Relaxed structures: Im-3m Cr(100) on R3m InSe(0001)

5 cells of Cr(100) on 3 of InSe(0001), with [011] along [1-210]; the film is strained by +0.2% and −3.6% in the plane and +1.9% along its normal. The learned potential PET-MAD placed the film on the substrate, for up to three pairs of terminations. DFT then relaxed up to 6 Å on each side of the interface, with the rest of the substrate held and the rest of the film rigid, and the same atoms of each slab alone.

The strained slab of Im-3m Cr(100) alone (Cr40), relaxed in r2SCAN+rVV10:
40
Lattice="4.022 0 0 -2.011 10.4495 0 0 0 24" pbc="T T F"
Cr -0.031 0.226 6.768
Cr 1.98 2.316 6.768
Cr -0.031 4.406 6.768
Cr 1.98 6.496 6.768
Cr -0.031 8.585 6.768
Cr 1.98 0.226 8.257
Cr -0.031 2.316 8.257
Cr 1.98 4.406 8.257
Cr -0.031 6.496 8.257
Cr 1.98 8.585 8.257
Cr -0.031 0.226 9.763
Cr 1.98 2.316 9.763
Cr -0.031 4.406 9.763
Cr 1.98 6.496 9.763
Cr -0.031 8.585 9.763
Cr 1.98 0.226 11.258
Cr -0.031 2.316 11.258
Cr 1.98 4.406 11.258
Cr -0.031 6.496 11.258
Cr 1.98 8.585 11.258
Cr -0.031 0.226 12.752
Cr 1.98 2.316 12.752
Cr -0.031 4.406 12.752
Cr 1.98 6.496 12.752
Cr -0.031 8.585 12.752
Cr 1.98 0.226 14.255
Cr -0.031 2.316 14.255
Cr 1.98 4.406 14.255
Cr -0.031 6.496 14.255
Cr 1.98 8.585 14.255
Cr -0.031 0.226 15.759
Cr 1.98 2.316 15.759
Cr -0.031 4.406 15.759
Cr 1.98 6.496 15.759
Cr -0.031 8.585 15.759
Cr 1.98 0.226 17.262
Cr -0.031 2.316 17.262
Cr 1.98 4.406 17.262
Cr -0.031 6.496 17.262
Cr 1.98 8.585 17.262
